Relaxed structures: amorphous Ca48Zr32Ti20

A learned potential made each cell by melting and quenching, and DFT then relaxed it at 0 K.

A cell of the glass, with its volume free (48 Ca, 20 Ti and 32 Zr atoms), relaxed in r2SCAN:
100
Lattice="14.6126 0 0 0 14.6126 0 0 0 14.6126" pbc="T T T"
Ca 5.692 13.631 0.119
Ca 11.151 7.276 0.224
Ca 11.946 11.286 0.204
Ca 0.152 3.299 0.345
Ca 0.818 11.148 0.33
Ca 9.749 14.241 0.437
Ca 7.399 5.346 0.824
Ca 10.7 3.403 1.23
Ca 8.1 9.529 1.152
Ca 2.279 0.134 1.323
Ca 4.255 10.248 1.397
Ca 6.701 1.641 2.166
Ca 13.049 0.453 2.351
Ca 2.879 5.863 2.566
Ca 13.326 5.798 2.747
Ca 7.871 12.581 2.935
Ca 0.389 8.849 3.067
Ca 11.352 9.767 3.416
Ca 5.976 7.497 3.574
Ca 9.693 6.471 3.721
Zr 2.186 11.623 3.79
Zr 14.022 11.899 3.851
Zr 4.219 13.745 4.029
Ca 0.619 3.036 4.138
Ca 4.012 2.533 4.17
Ca 9.618 0.94 4.293
Zr 5.587 11.103 4.439
Zr 1.151 14.423 4.468
Ca 7.499 4.116 4.94
Zr 8.179 9.517 4.871
Zr 3.337 9.049 4.952
Ca 11.804 3.374 5.082
Zr 10.044 12.095 5.368
Zr 12.518 13.82 5.406
Zr 6.515 14.547 5.403
Ca 1.187 6.464 5.906
Ca 12.085 7.494 6.133
Ti 0.896 9.953 6.085
Zr 12.616 10.896 6.591
Zr 3.524 11.666 6.553
Zr 3.194 0.342 6.695
Zr 0.511 12.71 6.659
Zr 14.005 1.22 6.827
Ca 4.768 5.782 6.77
Zr 5.667 9.257 6.861
Zr 7.512 11.695 6.857
Zr 8.341 7.26 6.965
Zr 5.575 2.188 7.202
Zr 9.946 4.968 7.229
Ti 9.923 9.796 7.2
Ti 8.777 14.266 7.166
Ti 11.221 1.123 7.485
Zr 8.619 2.346 7.462
Ca 2.125 3.254 7.891
Ti 5.413 13.431 7.911
Zr 2.935 9.087 8.012
Ca 13.268 4.394 8.197
Ti 10.432 12.339 8.181
Ti 12.849 13.552 8.259
Ti 1.103 0.155 8.683
Zr 7.603 4.8 8.994
Ca 14.433 8.002 9.026
Zr 0.775 11.077 9.005
Zr 7.71 9.446 9.106
Ti 5.077 10.931 9.225
Ti 3.087 12.908 9.208
Ti 7.019 0.596 9.326
Ti 4.089 0.872 9.31
Ti 10.507 3.096 9.419
Ti 12.434 10.966 9.46
Ti 9.858 0.341 9.638
Ca 10.556 7.354 9.562
Zr 13.134 1.32 9.829
Zr 7.978 12.405 9.782
Zr 5.129 3.318 9.88
Ca 5.332 7.29 9.962
Ti 14.542 13.482 10.465
Ti 5.478 13.428 10.641
Ti 11.823 13.309 10.81
Ti 8.09 2.417 10.981
Ca 2.4 5.518 11.126
Ca 1.789 1.869 11.55
Ca 2.429 9.611 11.588
Ti 13.874 11.528 11.702
Ca 13.323 4.768 11.814
Ca 10.03 10.875 11.828
Zr 6.407 4.473 12.008
Zr 5.523 1.33 12.149
Ca 13.035 8.646 12.148
Zr 7.975 14.273 12.083
Ca 9.753 4.855 12.202
Ca 2.727 13.105 12.345
Ca 8.047 7.792 12.385
Ca 6.127 10.817 12.391
Ca 11.083 1.638 12.486
Ca 13.825 14.34 13.444
Zr 7.813 2.377 13.713
Ca 4.648 7.266 13.877
Ca 0.816 7.077 14.313
Ca 4.079 3.402 14.412

A cell of the glass, with its volume free (48 Ca, 20 Ti and 32 Zr atoms), relaxed in r2SCAN:
100
Lattice="14.6482 0 0 0 14.6482 0 0 0 14.6482" pbc="T T T"
Ca 6.337 2.388 0.319
Ca 5.526 10.027 0.744
Ca 5.612 6.016 0.813
Ca 1.812 1.712 0.956
Zr 12.302 12.261 1.384
Zr 11.886 7.703 1.502
Ca 10.191 4.327 1.58
Ti 14.04 9.794 1.605
Ca 1.894 12.247 1.686
Ca 9.524 0.314 1.825
Ca 2.396 8.593 2.083
Zr 14.616 6.556 2.182
Ca 13.683 3.549 2.803
Ca 8.879 11.142 2.839
Ca 3.338 4.308 3.019
Ca 8.408 7.271 3.022
Ca 4.666 0.547 3.242
Ti 11.918 10.127 3.233
Ca 13.925 0.093 3.315
Zr 12.291 6.441 4.024
Ti 14.081 8.661 4.115
Ca 5.026 11.414 4.112
Zr 14.216 11.542 4.097
Ca 7.192 3.526 4.274
Ca 5.019 7.599 4.284
Zr 11.459 12.843 4.411
Ca 10.859 1.951 4.727
Zr 10.304 8.643 5.162
Ca 7.903 14.021 5.186
Ca 1.472 2.167 5.313
Zr 2.134 9.823 5.314
Zr 10.056 5.326 5.372
Ca 1.13 6.215 5.392
Ca 2.346 13.286 5.671
Zr 7.532 9.82 5.76
Zr 13.023 4.304 6.103
Zr 12.54 10.357 6.199
Ti 13.484 13.386 6.483
Zr 9.684 11.561 6.583
Ca 4.591 5.002 6.707
Zr 7.626 7.244 6.806
Zr 12.583 7.149 6.885
Ti 5.012 9.139 6.982
Ca 4.902 1.454 7.101
Ti 0.33 8.804 7.147
Zr 13.191 1.677 7.197
Zr 11.063 14.31 7.452
Ti 10.742 3.308 7.554
Zr 8.059 4.593 7.748
Ti 2.771 7.889 7.705
Ca 5.753 12.342 7.747
Zr 0.343 11.618 7.799
Zr 9.979 8.969 8.042
Ti 2.865 10.583 8.007
Ti 10.349 5.942 8.085
Ca 8.274 1.423 8.314
Ca 1.582 3.62 8.52
Ti 7.136 9.504 8.655
Zr 0.078 6.684 8.915
Ti 13.161 9.186 8.916
Zr 12.076 11.786 8.896
Ca 2.022 0.031 9.037
Zr 5.63 7.041 8.969
Zr 12.81 4.247 9.238
Zr 13.482 14.252 9.402
Ti 4.225 9.128 9.664
Ca 9.012 12.962 9.741
Zr 8.41 7.1 9.948
Ti 1.284 9.159 9.864
Zr 11.372 1.615 9.972
Ti 9.92 4.119 10.036
Zr 11.554 6.906 10.201
Ca 6.18 3.917 10.465
Zr 14.545 11.651 10.739
Ca 2.76 6.166 10.805
Ca 5.905 0.034 10.912
Ca 3.191 12.015 10.939
Ca 10.093 9.911 11.244
Ca 6.469 10.855 11.637
Ca 14.51 2.779 11.721
Zr 13.363 9.179 11.699
Ti 13.775 6.108 11.8
Ti 11.691 4.313 11.987
Ca 5.703 7.546 12.273
Ca 3.488 2.344 12.357
Ca 11.898 13.003 12.372
Ca 9.1 1.593 12.493
Ca 0.866 14.051 12.92
Ca 8.613 5.244 13.054
Zr 11.466 7.219 13.136
Ca 2.252 9.407 13.142
Ti 14.224 11.135 13.863
Ca 8.576 12.648 13.932
Ca 1.875 5.385 14.287
Ti 14.016 7.85 14.257
Ti 12.02 9.91 14.329
Ca 4.719 13.587 14.264
Ca 12.443 1.425 14.438
Ca 8.781 8.82 14.421
Zr 13.115 5.135 14.485

A cell of the glass, with its volume free (48 Ca, 20 Ti and 32 Zr atoms), relaxed in r2SCAN:
100
Lattice="14.579 0 0 0 14.579 0 0 0 14.579" pbc="T T T"
Ca 8.497 5.271 0.151
Ca 2.843 11.489 0.363
Ca 3.208 0.962 0.474
Zr 11.953 6.701 0.778
Zr 0.154 13.882 0.768
Ca 4.626 4.951 1.131
Zr 1.358 3.677 1.502
Zr 12.399 1.319 1.6
Ca 5.977 8.696 1.671
Ti 14.306 11.002 1.695
Ca 6.141 12.708 1.726
Zr 12.074 9.506 1.801
Zr 12.091 12.838 1.797
Ti 13.149 4.239 1.945
Zr 0.174 6.536 1.86
Ca 6.399 1.919 2.356
Ca 9.094 11.08 2.665
Ca 10.061 3.575 2.848
Zr 0.443 1.296 3.17
Ti 0.157 12.901 3.51
Ca 2.972 7.118 3.627
Ca 9.816 7.851 3.677
Ti 14.253 8.823 3.664
Ca 3.258 14.155 3.737
Ca 9.383 14.478 3.667
Ca 2.597 10.664 3.874
Ca 6.786 5.58 4.013
Zr 12.648 6.107 4.24
Ti 12.868 2.847 4.251
Ca 3.514 3.188 4.337
Zr 0.589 4.512 4.301
Zr 12.553 11.236 4.256
Zr 12.568 14.557 4.565
Ca 6.365 9.142 5.423
Ti 12.47 8.737 5.772
Ti 10.782 2.005 5.89
Ca 6.158 12.944 5.893
Ca 9.909 5.159 6.009
Zr 0.343 7.098 6.017
Ca 7.215 2.293 6.061
Ca 9.768 11.068 6.065
Zr 0.225 1.569 6.193
Ti 14.549 10.28 6.19
Zr 1.189 13.099 6.252
Ca 4.158 5.934 6.674
Zr 12.851 12.764 7.009
Zr 12.812 3.896 7.101
Ti 1.201 4.391 7.131
Ca 2.841 9.458 7.179
Ca 3.349 1.094 7.264
Ti 12.322 6.752 7.44
Ca 9.663 14.108 7.505
Ca 9.455 8.213 7.868
Zr 12.52 0.985 8.19
Zr 10.031 2.835 8.259
Ti 12.355 10.195 8.398
Ti 14.374 8.533 8.465
Ca 7.365 5.234 8.58
Zr 0.423 11.402 8.742
Ti 0.5 14.348 8.717
Zr 0.638 2.687 9.025
Ca 5.695 8.57 9.209
Ca 3.9 12.472 9.176
Zr 14.045 5.792 9.267
Ca 6.644 0.852 9.485
Ti 11.17 5.197 9.461
Ca 4.293 3.63 9.551
Ca 7.818 11.549 9.592
Ca 2.444 6.553 9.804
Ti 11.954 7.9 10.093
Zr 12.687 12.874 10.181
Ti 11.708 2.609 10.426
Ti 13.575 9.848 10.915
Ca 9.915 0.011 11.042
Zr 10.879 10.55 11.033
Zr 13.906 0.882 11.161
Ca 2.693 0.866 11.336
Ca 8.888 7.636 11.273
Ca 2.407 9.67 11.322
Ca 8.827 3.627 11.425
Zr 13.804 4.021 11.535
Zr 14.268 7.138 12.075
Ca 5.566 6.301 12.215
Ca 0.705 12.641 12.257
Zr 11.5 5.771 12.372
Ca 5.808 13.59 12.644
Ca 2.282 4.313 12.779
Ti 11.931 8.602 12.82
Ca 6.02 10.008 12.787
Ca 5.802 2.637 13.029
Zr 12.305 14.448 13.497
Zr 11.719 3.105 13.605
Zr 12.545 11.256 13.74
Ca 9.307 12.154 13.73
Zr 14.466 2.032 13.999
Ti 13.962 5.011 14.112
Ca 2.601 7.698 14.348
Ti 14.077 8.798 14.449
Ca 9.078 1.1 14.531
Ca 9.326 8.798 14.506

A cell of the glass, with its volume free (48 Ca, 20 Ti and 32 Zr atoms), relaxed in r2SCAN:
100
Lattice="14.6632 0 0 0 14.6632 0 0 0 14.6632" pbc="T T T"
Ca 1.377 0.953 0.065
Ca 9.11 9.585 0.284
Zr 7.813 4.29 0.437
Zr 10.235 6.458 0.661
Ca 11.803 0.186 0.916
Ca 4.122 13.019 0.97
Ti 13.008 4.945 1.2
Ca 8.352 13.068 1.241
Zr 10.568 3.368 1.323
Ca 1.209 10.181 1.34
Zr 2.914 3.644 1.592
Zr 6.872 6.966 1.577
Ca 5.807 1.735 1.78
Ti 0.941 5.99 1.903
Zr 12.702 7.625 1.925
Zr 0.196 3.216 2.374
Ca 11.963 10.898 2.441
Ca 3.618 7.881 2.642
Zr 5.041 4.941 2.854
Ca 6.614 10.202 3.076
Ca 8.892 1.535 3.221
Zr 8.271 4.952 3.246
Zr 9.422 7.774 3.276
Ti 11.223 5.388 3.398
Ca 14.557 14.122 3.403
Zr 12.362 2.657 3.816
Ti 13.924 5.639 3.998
Zr 2.117 4.852 4.288
Ca 3.041 1.487 4.384
Ca 0.364 8.632 4.392
Ti 12.009 7.78 4.532
Ca 2.999 11.867 4.488
Ca 6.622 13.623 4.672
Ca 10.948 13.795 4.69
Ca 6.506 6.947 5.235
Zr 9.831 3.636 5.389
Ca 6.363 3.138 5.764
Ca 9.79 10.139 5.889
Zr 0.152 3.392 5.957
Ti 12.229 4.876 6.08
Zr 9.846 6.609 6.134
Ca 13.576 11.183 6.277
Ca 3.101 7.982 6.427
Zr 12.079 1.884 6.543
Ti 0.259 6.119 6.607
Ca 5.86 10.429 6.726
Zr 12.614 7.821 7.037
Ca 0.518 0.043 7.219
Ca 8.794 0.894 7.203
Ca 3.492 4.502 7.19
Ca 4.752 14.227 7.781
Ti 7.745 5.405 8.134
Ti 7.957 8.185 8.137
Ca 2.372 11.528 8.1
Zr 10.368 3.755 8.263
Ti 5.607 7.092 8.422
Ca 11.802 13.677 8.487
Ti 12.876 5.497 8.61
Zr 13.55 2.802 8.801
Ca 0.61 8.545 8.869
Ca 8.132 12.396 8.939
Zr 10.141 6.607 9.162
Zr 1.035 5.171 9.326
Ca 11.18 9.774 9.469
Ca 2.542 2.043 9.673
Ti 3.243 6.8 9.729
Ti 5.287 4.896 9.811
Ca 6.721 1.85 9.986
Ca 4.973 9.811 10.148
Ca 14.133 11.685 10.422
Ti 7.359 6.742 10.459
Ca 10.794 1.479 10.826
Zr 8.851 4.356 10.858
Zr 13.295 7.112 10.918
Ti 11.729 4.504 11.008
Ca 8.255 9.584 11.442
Ca 14.286 0.599 11.459
Zr 14.461 4.13 11.525
Ca 2.929 13.174 11.587
Zr 3.181 4.543 11.878
Ti 1.36 6.563 11.909
Zr 4.888 6.882 12.004
Zr 10.426 6.912 12.092
Ti 6.412 4.409 12.233
Ca 1.932 9.581 12.325
Ca 10.606 12.674 12.384
Ca 6.602 12.965 12.437
Ca 4.592 1.699 13.104
Ti 12.697 5.684 13.339
Zr 7.832 6.616 13.324
Ca 12.426 9.415 13.339
Ti 10.247 4.37 13.406
Ca 8.565 1.487 13.588
Zr 12.799 2.818 13.718
Ca 14.226 12.574 14.055
Zr 0.946 4.31 14.17
Ca 5.285 9.514 14.179
Ti 2.802 6.611 14.255
Zr 0.118 7.399 14.353
Zr 5.006 4.941 14.494

A cell of the glass, with its volume free (48 Ca, 20 Ti and 32 Zr atoms), relaxed in r2SCAN:
100
Lattice="14.5881 0 0 0 14.5881 0 0 0 14.5881" pbc="T T T"
Zr 6.475 8.425 0.005
Ti 12.305 12.064 0.376
Ca 1.053 2.183 0.623
Ca 10.363 2.32 0.65
Zr 0.533 10.857 0.648
Ti 6.526 11.175 0.619
Ca 4.527 1.898 0.783
Zr 9.373 11.63 0.902
Zr 2.313 13.53 0.989
Zr 11.519 6.868 1.232
Zr 3.696 10.974 1.165
Zr 8.344 14.421 1.417
Ca 3.199 5.609 1.466
Zr 8.479 6.7 1.729
Zr 5.509 13.581 1.854
Ti 11.267 13.857 1.883
Ti 14.178 13.503 1.976
Ti 13.527 8.624 2.245
Ca 7.366 3.48 2.303
Ti 1.944 8.969 2.435
Zr 4.659 8.393 2.556
Zr 10.679 9.495 2.594
Ca 14.433 5.555 2.805
Zr 7.556 9.403 2.895
Ca 12.973 1.883 3.034
Ti 13.108 11.278 2.971
Ti 1.367 11.705 3.283
Ti 7.721 12.303 3.329
Ca 10.6 4.546 3.814
Zr 4.927 11.658 3.82
Zr 6.355 6.578 3.981
Ca 2.613 0.14 4.095
Ti 11.974 7.372 4.145
Ti 9.202 7.353 4.318
Zr 10.524 12.117 4.281
Ca 6.327 0.577 4.547
Ca 4.152 3.885 4.574
Zr 2.716 7.053 4.62
Zr 0.245 9.105 4.73
Ca 9.871 0.764 4.791
Zr 2.966 9.96 4.995
Ti 12.155 9.904 5.199
Ca 13.504 13.583 5.18
Ca 0.751 3.015 5.485
Zr 5.839 9.268 5.451
Zr 9.285 9.706 5.734
Ca 7.729 4.185 6.135
Ca 14.033 6.306 6.417
Zr 10.593 6.957 6.686
Ca 7.745 12.478 6.703
Zr 4.974 6.574 6.781
Ca 3.941 12.629 6.884
Zr 7.618 7.336 6.96
Ca 11.889 3.332 7.167
Zr 11.197 11.498 7.311
Ca 0.158 11.329 7.373
Ca 4.702 1.719 7.643
Ca 2.176 8.354 7.705
Zr 12.593 8.884 7.963
Ca 1.288 0.497 8.134
Ca 2.403 4.577 8.362
Ca 8.468 1.349 8.454
Ca 12.08 14.464 8.466
Ca 5.873 9.856 8.723
Ca 9.44 9.299 9.178
Ca 9.635 5.266 9.467
Ca 6.06 4.272 9.917
Ca 13.563 5.568 9.943
Zr 12.332 10.85 10.241
Ca 2.944 11.558 10.181
Ca 5.83 13.691 10.305
Ca 4.004 7.312 10.543
Ca 9.132 12.621 10.458
Zr 0.006 12.992 10.518
Ca 0.448 9.017 10.88
Ca 14.12 1.829 11.178
Ca 10.549 2.017 11.471
Ca 7.367 7.623 11.49
Ca 2.953 0.799 11.679
Zr 12.078 13.462 11.705
Ca 11.456 7.869 11.784
Ca 2.207 4.581 12.362
Zr 5.565 10.868 12.414
Ti 13.747 11.347 12.725
Ti 10.845 11.098 12.849
Ca 7.192 1.563 12.909
Ti 8.146 10.431 12.886
Ti 2.26 11.774 13.164
Ti 0.548 13.685 13.325
Ca 9.307 5.213 13.398
Ti 7.488 12.958 13.48
Ca 12.975 4.31 13.736
Ca 3.33 8.628 13.678
Zr 4.62 13.296 13.736
Ca 5.756 5.193 13.764
Ti 10.187 13.769 13.826
Ca 0.145 7.425 14.115
Zr 12.934 0.306 14.352
Zr 9.393 8.637 14.436
Ti 12.275 9.4 14.482

A cell of the glass, with its volume free (48 Ca, 20 Ti and 32 Zr atoms), relaxed in r2SCAN:
100
Lattice="14.6035 0 0 0 14.6035 0 0 0 14.6035" pbc="T T T"
Ca 13.797 11.606 0.171
Ca 7.121 2.254 0.337
Ca 10.646 3.152 0.321
Ca 14.133 4.342 0.259
Ca 3.068 2.526 0.371
Ca 10.045 11.38 1.111
Ca 0.159 7.798 1.547
Ca 5.686 5.246 1.935
Ca 8.947 7.556 1.979
Ca 4.11 12.284 2.452
Ca 8.988 0.105 2.977
Ca 1.23 0.468 3.041
Ca 11.874 5.751 3.042
Ca 3.492 8.297 3.035
Ca 7.176 10.438 3.069
Ca 5.078 1.123 3.269
Ca 12.523 13.335 3.261
Ca 1.875 4.429 3.583
Ca 12.233 9.678 3.562
Ca 0.97 11.025 3.577
Ca 12.349 2.317 3.773
Ca 8.601 3.849 3.843
Zr 9.766 11.736 5.069
Zr 6.804 13.023 5.066
Ca 14.412 7.149 5.203
Ca 6.317 7.515 5.212
Ca 9.901 8.225 5.561
Zr 4.486 10.884 5.557
Ca 5.298 3.827 5.714
Zr 2.58 13.15 5.703
Zr 10.902 0.031 6.036
Zr 2.293 1.594 6.045
Ti 7.966 0.979 6.233
Zr 14.25 3.229 6.3
Zr 14.292 14.575 6.27
Zr 4.896 0.393 6.477
Ti 10.061 2.821 6.522
Ti 7.397 10.694 6.498
Zr 11.853 5.188 6.578
Zr 12.449 12.083 6.556
Ca 2.636 8.27 6.812
Zr 0.581 11.019 6.867
Zr 8.772 5.513 6.989
Zr 12.581 9.167 7.391
Zr 8.771 13.024 7.575
Ti 5.577 12.498 7.686
Ti 12.199 2.231 8.012
Ca 2.052 4.936 7.989
Zr 5.559 9.359 7.982
Zr 7.571 3.095 8.188
Ti 10.294 10.737 8.179
Ti 2.545 14.308 8.222
Ti 8.265 8.564 8.427
Zr 3.15 11.324 8.422
Zr 13.903 6.764 8.466
Ti 10.904 6.911 8.603
Ti 6.726 0.321 8.693
Zr 0.273 1.501 8.718
Ca 5.802 6.009 8.711
Zr 9.554 1.01 8.837
Ti 10.226 4.097 8.892
Ti 0.167 13.074 8.852
Zr 13.461 4.204 9.126
Zr 12.124 13.935 9.094
Ca 4.082 2.325 9.165
Zr 0.488 9.427 9.339
Ti 7.382 11.136 9.376
Ti 12.775 11.201 9.593
Ti 8.754 6.306 9.966
Ti 9.942 12.685 10.211
Zr 4.383 13.538 10.198
Ti 12.639 8.502 10.25
Ca 3.375 8.045 10.618
Zr 9.915 9.023 10.614
Zr 1.462 0.126 10.964
Zr 1.629 11.767 11.026
Zr 7.371 13.623 11.035
Zr 7.034 8.435 11.108
Ca 12.448 1.868 11.314
Ca 8.423 2.703 11.448
Ca 11.56 5.541 11.639
Ti 13.678 12.961 11.563
Ca 1.486 3.471 11.665
Ca 0.295 6.864 11.825
Ca 5.095 10.994 11.787
Ti 13.969 10.128 11.938
Ti 8.415 11.224 11.891
Ca 5.294 4.941 12.091
Zr 11.396 11.147 12.238
Ca 5.073 1.146 12.303
Ca 10.145 14.194 13.149
Ca 8.4 5.957 13.422
Zr 8.89 9.246 13.458
Ca 2.614 13.471 13.827
Ca 2.241 9.789 13.956
Ca 11.939 8.211 14.095
Ca 13.885 0.648 14.373
Ca 2.865 6.16 14.424
Ca 5.833 8.706 14.545
Ca 6.76 12.878 14.474
